Relaxed crystal structures

Ag5TiS4 (P4/mmm), relaxed in r2SCAN+rVV10:
{"group": "P4/mmm", "cell": {"a": 4.83, "c": 8.641}, "sites": [["Ag", "1a", 0, 0, 0], ["Ag", "4i", 0, 0.5, 0.177], ["Ti", "1d", 0.5, 0.5, 0.5], ["S", "2e", 0, 0.5, 0.5], ["S", "2h", 0.5, 0.5, 0.2052]]}

Ag5TiS4 (P2/c), relaxed in r2SCAN+rVV10:
{"group": "P2/c", "cell": {"a": 7.451, "b": 9.031, "c": 6.296, "beta": 114.84}, "sites": [["Ti", "2e", 0, 0.0817, 0.25], ["Ag", "2e", 0, 0.7258, 0.25], ["S", "4g", 0.2147, 0.0771, 0.6674], ["S", "4g", 0.2361, 0.7013, 0.7572], ["Ag", "4g", 0.574, 0.2752, 0.5701], ["Ag", "4g", 0.7854, 0.52, 0.4695]]}

Ag5TiS4 (P-1), relaxed in r2SCAN+rVV10:
{"group": "P-1", "cell": {"a": 7.141, "b": 9.126, "c": 6.27, "alpha": 90.25, "beta": 103.73, "gamma": 104.84}, "sites": [["Ti", "2i", -0.006, 0.0945, 0.2204], ["Ag", "2i", -0.0135, 0.7134, 0.2366], ["S", "2i", 0.2017, 0.1192, 0.6164], ["S", "2i", 0.7791, 0.0385, 0.8631], ["S", "2i", 0.2484, 0.7487, 0.7131], ["S", "2i", 0.7587, 0.6548, 0.7885], ["Ag", "2i", 0.5682, 0.1896, 0.6021], ["Ag", "2i", 0.4348, 0.2052, 0.9902], ["Ag", "2i", 0.7941, 0.4816, 0.5138], ["Ag", "2i", 0.2134, 0.5624, 0.9961]]}

Ag5TiS4 (P-1), relaxed in r2SCAN+rVV10:
{"group": "P-1", "cell": {"a": 6.106, "b": 7.079, "c": 9.479, "alpha": 88.43, "beta": 72.4, "gamma": 70.8}, "sites": [["Ag", "2i", 0.0165, 0.06, 0.1939], ["Ag", "2i", 0.0288, 0.5193, 0.8432], ["Ag", "2i", 0.2596, 0.727, 0.9883], ["Ag", "2i", 0.2661, 0.1152, 0.9016], ["Ag", "2i", 0.3176, 0.9724, 0.4014], ["Ti", "2i", 0.2888, 0.4995, 0.4011], ["S", "2i", 0.1002, 0.3076, 0.5979], ["S", "2i", 0.3112, 0.7202, 0.5783], ["S", "2i", 0.3436, 0.2128, 0.2112], ["S", "2i", 0.493, 0.377, 0.8252]]}

Ag5TiS4 (P-1), relaxed in r2SCAN+rVV10:
{"group": "P-1", "cell": {"a": 6.847, "b": 7.144, "c": 10.664, "alpha": 119.63, "beta": 95.09, "gamma": 114.16}, "sites": [["Ti", "2i", 0.4859, 0.8921, 0.2326], ["S", "2i", 0.4791, 0.7332, 0.9873], ["S", "2i", 0.7261, 0.8819, 0.3831], ["S", "2i", 0.5897, 0.3121, 0.3505], ["S", "2i", 0.1141, 0.6467, 0.1921], ["Ag", "2i", 0.2166, 0.169, 0.1385], ["Ag", "2i", 0.8456, 0.238, 0.1743], ["Ag", "2i", 0.8435, 0.762, 0.1131], ["Ag", "2i", 0.904, 0.7659, 0.5857], ["Ag", "2i", 0.2995, 0.6808, 0.4175]]}

Ag5TiS4 (P-1), relaxed in r2SCAN+rVV10:
{"group": "P-1", "cell": {"a": 6.998, "b": 6.418, "c": 9.469, "alpha": 101.94, "beta": 69.72, "gamma": 92.16}, "sites": [["Ti", "2i", 0.3591, 0.7739, 0.2974], ["S", "2i", 0.2351, 0.573, 0.1266], ["S", "2i", 0.423, 0.0819, 0.2087], ["S", "2i", 0.6699, 0.6304, 0.2692], ["S", "2i", 0.145, 0.8093, 0.5495], ["Ag", "2i", 0.2449, 0.1715, 1.0108], ["Ag", "2i", 0.8106, 0.2525, 0.112], ["Ag", "2i", -0.0241, 0.9179, 0.194], ["Ag", "2i", 0.4852, 0.2598, 0.4437], ["Ag", "2i", 0.0482, 0.4311, 0.6142]]}

Ag5TiS4 (P-1), relaxed in r2SCAN+rVV10:
{"group": "P-1", "cell": {"a": 7.076, "b": 14.157, "c": 18.879, "alpha": 109.41, "beta": 81.85, "gamma": 120.46}, "sites": [["Ag", "2i", 0.0265, 0.422, 0.8043], ["Ag", "2i", 0.0304, 0.9242, 0.8048], ["Ag", "2i", 0.1015, 0.1861, 0.8849], ["Ag", "2i", 0.104, 0.6846, 0.8848], ["Ag", "2i", 0.122, 0.0745, 0.6923], ["Ag", "2i", 0.13, 0.577, 0.6909], ["Ag", "2i", 0.1853, 0.3304, 0.2798], ["Ag", "2i", 0.186, 0.831, 0.2842], ["Ag", "2i", 0.2117, 0.9268, 0.9437], ["Ag", "2i", 0.2126, 0.4278, 0.9434], ["Ag", "2i", 0.3007, 0.2742, 0.1158], ["Ag", "2i", 0.3066, 0.7754, 0.1165], ["Ag", "2i", 0.344, 0.4873, 0.0928], ["Ag", "2i", 0.346, 0.9869, 0.0921], ["Ag", "2i", 0.4319, 0.2069, 0.2282], ["Ag", "2i", 0.4338, 0.7067, 0.2298], ["Ag", "2i", 0.4433, 0.4162, 0.706], ["Ag", "2i", 0.4463, 0.9141, 0.7053], ["Ag", "2i", 0.4702, 0.3472, 0.9816], ["Ag", "2i", 0.4722, 0.8468, 0.9814], ["Ti", "1b", 0, 0, 0.5], ["Ti", "1f", 0.5, 0, 0.5], ["Ti", "1g", 0, 0.5, 0.5], ["Ti", "1h", 0.5, 0.5, 0.5], ["Ti", "2i", 0.0122, 0.2647, 0.5014], ["Ti", "2i", 0.4837, 0.2346, 0.4972], ["S", "2i", 0.1561, 0.1316, 0.4218], ["S", "2i", 0.1585, 0.1389, 0.9908], ["S", "2i", 0.1589, 0.8795, 0.4236], ["S", "2i", 0.1598, 0.6396, 0.9923], ["S", "2i", 0.1605, 0.6322, 0.4225], ["S", "2i", 0.1626, 0.3817, 0.4194], ["S", "2i", 0.1753, 0.2995, 0.7977], ["S", "2i", 0.1782, 0.8014, 0.7991], ["S", "2i", 0.1916, 0.5024, 0.2203], ["S", "2i", 0.1941, 0.0031, 0.2193], ["S", "2i", 0.3344, 0.8678, 0.5766], ["S", "2i", 0.3419, 0.1187, 0.5792], ["S", "2i", 0.3429, 0.3672, 0.5757], ["S", "2i", 0.3432, 0.6198, 0.5764], ["S", "2i", 0.4259, 0.6021, 0.781], ["S", "2i", 0.43, 0.1019, 0.7783]]}

Ag5TiS4 (P-1), relaxed in r2SCAN+rVV10:
{"group": "P-1", "cell": {"a": 6.997, "b": 7.094, "c": 35.031, "alpha": 92.5, "beta": 88.71, "gamma": 120.8}, "sites": [["Ag", "1b", 0, 0, 0.5], ["Ag", "1h", 0.5, 0.5, 0.5], ["Ag", "2i", 1.0058, 0.1105, 0.168], ["Ag", "2i", 1.0368, 0.7473, 0.1697], ["Ag", "2i", 0.2541, 0.5261, 0.2112], ["Ag", "2i", 0.7597, 0.2407, 0.2188], ["Ag", "2i", 0.7341, 0.8032, 0.2206], ["Ag", "2i", 0.2171, 0.1351, 0.249], ["Ag", "2i", 0.4312, 0.9084, 0.2721], ["Ag", "2i", 0.6372, 0.356, 0.299], ["Ag", "2i", 0.8914, 0.8333, 0.3098], ["Ag", "2i", 0.1237, 0.5245, 0.3149], ["Ag", "2i", 0.5908, 0.5352, 0.1524], ["Ag", "2i", 0.5552, 0.8946, 0.1527], ["Ag", "2i", 0.3499, 0.1181, 0.1096], ["Ag", "2i", 0.84, 0.4194, 0.1001], ["Ag", "2i", 0.8657, 0.8445, 0.1], ["Ag", "2i", 0.4008, 0.523, 0.073], ["Ag", "2i", 0.1781, 0.7486, 0.0504], ["Ag", "2i", 0.9402, 0.2789, 0.0272], ["Ag", "2i", 0.5676, 0.8327, 0.0016], ["Ti", "2i", 0.5015, 0.4753, 0.411], ["Ti", "2i", 1.0082, 0.472, 0.4102], ["Ti", "2i", 0.5082, 0.9737, 0.4098], ["Ti", "2i", 0.9996, 0.9774, 0.4101], ["S", "2i", 0.6675, 0.795, 0.3702], ["S", "2i", 0.1722, 0.8001, 0.3698], ["S", "2i", 0.6678, 0.3019, 0.3711], ["S", "2i", 0.1732, 0.2978, 0.3703], ["S", "2i", 0.3401, 0.1466, 0.4499], ["S", "2i", 0.8369, 0.1527, 0.4502], ["S", "2i", 0.3376, 0.6541, 0.4504], ["S", "2i", 0.8423, 0.6492, 0.4501], ["S", "2i", 0.4415, 0.1638, 0.1781], ["S", "2i", 1.0392, 0.7237, 0.2499], ["S", "2i", 0.4397, 0.5264, 0.2715], ["S", "2i", 0.8361, 0.1445, 0.2812], ["S", "2i", 0.1511, 0.4828, 0.1426], ["S", "2i", 0.5728, 0.936, 0.0721], ["S", "2i", 0.1644, 0.1304, 0.0513], ["S", "2i", 0.7694, 0.5207, 0.0359]]}

Ag5TiS4 (P-1), relaxed in r2SCAN+rVV10:
{"group": "P-1", "cell": {"a": 6.895, "b": 5.849, "c": 18.869, "alpha": 99.81, "beta": 89.32, "gamma": 90.56}, "sites": [["Ti", "1b", 0, 0, 0.5], ["Ti", "1f", 0.5, 0, 0.5], ["Ti", "2i", 0.2437, 0.5005, 0.5006], ["S", "2i", 0.9992, 0.2919, 0.4234], ["S", "2i", 0.5018, 0.2942, 0.4226], ["S", "2i", 0.2504, 0.7956, 0.4222], ["S", "2i", 0.7524, 0.7923, 0.4233], ["S", "2i", 0.6217, 0.0517, 0.1], ["S", "2i", 0.0952, 0.539, 0.0874], ["S", "2i", 0.0147, 0.1589, 0.2346], ["S", "2i", 0.5284, 0.627, 0.2456], ["Ag", "2i", 0.3136, 0.2297, 0.0179], ["Ag", "2i", 0.7501, 0.2996, 0.0152], ["Ag", "2i", 1.0045, 0.996, 0.0821], ["Ag", "2i", 0.5041, 0.6273, 0.1054], ["Ag", "2i", 0.3344, 0.2001, 0.1721], ["Ag", "2i", 0.8301, 0.4705, 0.1794], ["Ag", "2i", 0.1937, 0.7702, 0.2111], ["Ag", "2i", 0.8561, 0.8648, 0.2997], ["Ag", "2i", 0.4701, 0.0451, 0.3029], ["Ag", "2i", 0.2209, 0.4553, 0.3153]]}

Ag5TiS4 (P-1), relaxed in r2SCAN+rVV10:
{"group": "P-1", "cell": {"a": 6.929, "b": 8.942, "c": 18.708, "alpha": 98.05, "beta": 93.9, "gamma": 80.4}, "sites": [["Ti", "1b", 0, 0, 0.5], ["Ti", "1f", 0.5, 0, 0.5], ["Ti", "2i", 0.1688, 0.3305, 0.4999], ["Ti", "2i", 0.6657, 0.3349, 0.506], ["S", "2i", 0.2171, 0.0925, 0.4233], ["S", "2i", 0.7113, 0.0952, 0.4279], ["S", "2i", 0.3876, 0.4172, 0.4227], ["S", "2i", 0.8781, 0.4199, 0.4264], ["S", "2i", 0.5521, 0.7552, 0.4194], ["S", "2i", 0.0443, 0.7517, 0.4185], ["S", "2i", 0.4722, 0.1855, 0.0633], ["S", "2i", 0.2119, 0.5909, 0.0192], ["S", "2i", 0.2258, 0.9075, 0.2388], ["S", "2i", 0.6949, 0.1129, 0.2424], ["S", "2i", 0.1207, 0.3974, 0.2189], ["S", "2i", 0.6692, 0.6543, 0.1861], ["Ag", "2i", 0.8083, 0.0549, 0.0195], ["Ag", "2i", 0.8876, 0.7421, -0.0232], ["Ag", "2i", 0.1404, 0.8383, 0.1071], ["Ag", "2i", 0.5999, 0.3958, 0.1398], ["Ag", "2i", 0.9706, 0.5543, 0.1086], ["Ag", "2i", 0.3607, 0.0724, 0.1629], ["Ag", "2i", 0.744, 0.8935, 0.1318], ["Ag", "2i", 0.548, 0.6754, 0.0504], ["Ag", "2i", 0.3019, 0.6182, 0.2153], ["Ag", "2i", 0.9576, 0.16, 0.1532], ["Ag", "2i", 0.4288, 0.3215, 0.2886], ["Ag", "2i", 0.8519, 0.3445, 0.293], ["Ag", "2i", 0.9329, 0.6552, 0.2918], ["Ag", "2i", 0.5653, 0.8776, 0.3037], ["Ag", "2i", 0.9562, 0.981, 0.3259]]}

Ag5TiS4 (P-1), relaxed in r2SCAN+rVV10:
{"group": "P-1", "cell": {"a": 7.078, "b": 7.104, "c": 17.338, "alpha": 83.57, "beta": 96.29, "gamma": 119.87}, "sites": [["Ti", "1b", 0, 0, 0.5], ["Ti", "1f", 0.5, 0, 0.5], ["Ti", "1g", 0, 0.5, 0.5], ["Ti", "1h", 0.5, 0.5, 0.5], ["S", "2i", 0.1515, 0.3502, 0.4185], ["S", "2i", 0.6516, 0.3452, 0.4204], ["S", "2i", 0.1536, 0.8467, 0.4208], ["S", "2i", 0.6542, 0.8512, 0.4201], ["S", "2i", 0.7043, 0.3543, 0.0347], ["S", "2i", 0.3654, -0.088, 0.2189], ["S", "2i", 0.1433, 0.3064, 0.1914], ["S", "2i", 0.7417, 0.6743, 0.227], ["Ag", "2i", 0.3091, 0.133, -0.0078], ["Ag", "2i", 1.0358, 0.2731, 0.0296], ["Ag", "2i", 1.0255, 0.9144, 0.1188], ["Ag", "2i", 0.327, 0.775, 0.0927], ["Ag", "2i", 0.4884, 0.4603, 0.1119], ["Ag", "2i", 0.7379, 0.086, 0.1719], ["Ag", "2i", -0.0199, 0.5206, 0.2225], ["Ag", "2i", 0.0649, 0.0091, 0.2984], ["Ag", "2i", 0.4034, 0.6039, 0.3067], ["Ag", "2i", 0.5479, 0.2712, 0.2763]]}

Ag5TiS4 (Cm), relaxed in r2SCAN+rVV10:
{"group": "Cm", "cell": {"a": 8.531, "b": 8.477, "c": 33.674, "beta": 94.73}, "sites": [["Ti", "2a", 0, 0, 0], ["Ti", "2a", 0.5389, 0, 0.1509], ["Ti", "2a", 0.0731, 0, 0.3], ["Ti", "2a", 0.6076, 0, 0.449], ["Ti", "2a", 0.1418, 0, 0.5981], ["Ti", "2a", 0.6889, 0, 0.7492], ["S", "2a", 0.2133, 0, 0.046], ["S", "2a", 0.7943, 0, 0.0395], ["S", "4b", 0.9984, 0.2255, 0.9613], ["S", "2a", 0.7487, 0, 0.1979], ["S", "2a", 0.3251, 0, 0.1871], ["S", "4b", 0.5472, 0.213, 0.1098], ["S", "2a", 0.2836, 0, 0.3469], ["S", "2a", 0.8592, 0, 0.3361], ["S", "4b", 0.0813, 0.2129, 0.2589], ["S", "2a", 0.8182, 0, 0.4959], ["S", "2a", 0.3935, 0, 0.485], ["S", "4b", 0.6157, 0.2126, 0.4078], ["S", "2a", 0.3523, 0, 0.6452], ["S", "2a", 0.9251, 0, 0.6334], ["S", "4b", 0.1505, 0.212, 0.5568], ["S", "2a", 0.9218, 0, 0.7906], ["S", "2a", 0.4709, 0, 0.785], ["S", "4b", 0.6847, 0.2104, 0.7065], ["Ag", "4b", 0.268, 0.2349, 0.0044], ["Ag", "4b", 0.817, 0.2253, 0.1521], ["Ag", "4b", 0.3508, 0.2257, 0.301], ["Ag", "4b", 0.8852, 0.2257, 0.4499], ["Ag", "4b", 0.4199, 0.2244, 0.5985], ["Ag", "4b", 0.9492, 0.2394, 0.7449], ["Ag", "2a", -0.0124, 0, 0.1065], ["Ag", "2a", 0.5067, 0, 0.049], ["Ag", "2a", 0.5145, 0, 0.254], ["Ag", "2a", 0.0404, 0, 0.1973], ["Ag", "2a", 0.0495, 0, 0.4029], ["Ag", "2a", 0.5745, 0, 0.3457], ["Ag", "2a", 0.5851, 0, 0.5515], ["Ag", "2a", 0.1088, 0, 0.4944], ["Ag", "2a", 0.1142, 0, 0.6985], ["Ag", "2a", 0.6417, 0, 0.643], ["Ag", "2a", 0.1772, 0, 0.849], ["Ag", "2a", 0.6815, 0, 0.8458], ["Ag", "4b", 0.4254, 0.2496, 0.8464], ["Ag", "2a", 0.4481, 0, 0.9018], ["Ag", "2a", 0.9386, 0, 0.9053], ["Ag", "4b", 0.1965, 0.2532, 0.902]]}

Ag5TiS4 (P-1), relaxed in r2SCAN+rVV10:
{"group": "P-1", "cell": {"a": 7.041, "b": 6.705, "c": 9.191, "alpha": 101.11, "beta": 71.7, "gamma": 92.05}, "sites": [["Ti", "2i", 0.3586, 0.7515, 0.3178], ["S", "2i", 0.2235, 0.5413, 0.1485], ["S", "2i", 0.3872, 0.0689, 0.2515], ["S", "2i", 0.6708, 0.6323, 0.2917], ["S", "2i", 0.1462, 0.7671, 0.5593], ["Ag", "2i", 0.2584, 0.0918, 0.8744], ["Ag", "2i", 0.9436, 0.2828, 0.1517], ["Ag", "2i", 0.1267, 0.9037, 0.129], ["Ag", "2i", 0.8568, 0.8402, 0.4588], ["Ag", "2i", 0.4424, 0.6592, 0.8938]]}

Ag5TiS4 (P-1), relaxed in r2SCAN+rVV10:
{"group": "P-1", "cell": {"a": 7.091, "b": 14.229, "c": 17.305, "alpha": 83.64, "beta": 96.22, "gamma": 119.92}, "sites": [["Ti", "1b", 0, 0, 0.5], ["Ti", "1f", 0.5, 0, 0.5], ["Ti", "1g", 0, 0.5, 0.5], ["Ti", "1h", 0.5, 0.5, 0.5], ["Ti", "2i", 0.0126, 0.2625, 0.5018], ["Ti", "2i", 0.4866, 0.2414, 0.4998], ["S", "2i", 0.151, 0.1767, 0.4193], ["S", "2i", 0.1537, 0.6752, 0.4177], ["S", "2i", 0.6535, 0.1733, 0.4218], ["S", "2i", 0.6503, 0.673, 0.4193], ["S", "2i", 0.1553, 0.425, 0.4187], ["S", "2i", 0.1526, 0.9222, 0.4226], ["S", "2i", 0.6539, 0.4244, 0.4213], ["S", "2i", 0.6542, 0.9271, 0.4186], ["S", "2i", 0.7033, 0.1775, 0.0351], ["S", "2i", 0.7038, 0.6773, 0.0343], ["S", "2i", 0.3648, 0.4564, 0.2191], ["S", "2i", 0.3653, 0.9576, 0.2184], ["S", "2i", 0.1424, 0.1525, 0.1935], ["S", "2i", 0.1416, 0.6549, 0.1902], ["S", "2i", 0.7417, 0.3371, 0.2263], ["S", "2i", 0.7404, 0.8384, 0.2264], ["Ag", "2i", 0.3082, 0.067, 0.992], ["Ag", "2i", 0.3089, 0.5671, 0.9916], ["Ag", "2i", 0.0345, 0.1369, 0.0295], ["Ag", "2i", 0.0348, 0.6363, 0.0293], ["Ag", "2i", 0.027, 0.458, 0.1189], ["Ag", "2i", 0.0273, 0.9588, 0.1189], ["Ag", "2i", 0.3277, 0.3883, 0.0928], ["Ag", "2i", 0.3276, 0.8885, 0.0922], ["Ag", "2i", 0.4833, 0.2286, 0.1123], ["Ag", "2i", 0.4878, 0.7305, 0.1112], ["Ag", "2i", 0.7381, 0.044, 0.1717], ["Ag", "2i", 0.7372, 0.5433, 0.1729], ["Ag", "2i", 0.981, 0.2609, 0.223], ["Ag", "2i", 0.9781, 0.7617, 0.2216], ["Ag", "2i", 0.0687, 0.0035, 0.2997], ["Ag", "2i", 0.0601, 0.5063, 0.2973], ["Ag", "2i", 0.4055, 0.3026, 0.3069], ["Ag", "2i", 0.4004, 0.8032, 0.3055], ["Ag", "2i", 0.5502, 0.1364, 0.2775], ["Ag", "2i", 0.5448, 0.637, 0.2746]]}

Ag5TiS4 (P21/c), relaxed in r2SCAN+rVV10:
{"group": "P2_1/c", "cell": {"a": 19.106, "b": 6.81, "c": 5.939, "beta": 95.27}, "sites": [["Ag", "4e", 0.0429, 0.2519, 0.009], ["Ag", "4e", 0.1629, 0.5139, 0.5467], ["Ag", "4e", 0.1657, 0.5118, 0.0602], ["Ag", "4e", 0.2972, 0.1033, 0.852], ["Ag", "4e", 0.2964, 0.7471, 0.0971], ["Ti", "4e", 0.4989, 0.1256, 0.7481], ["S", "4e", 0.0625, 0.5425, 0.2678], ["S", "4e", 0.2604, 0.0393, 0.3253], ["S", "4e", 0.4243, 0.1222, 0.0584], ["S", "4e", 0.4256, 0.6277, 0.0636]]}
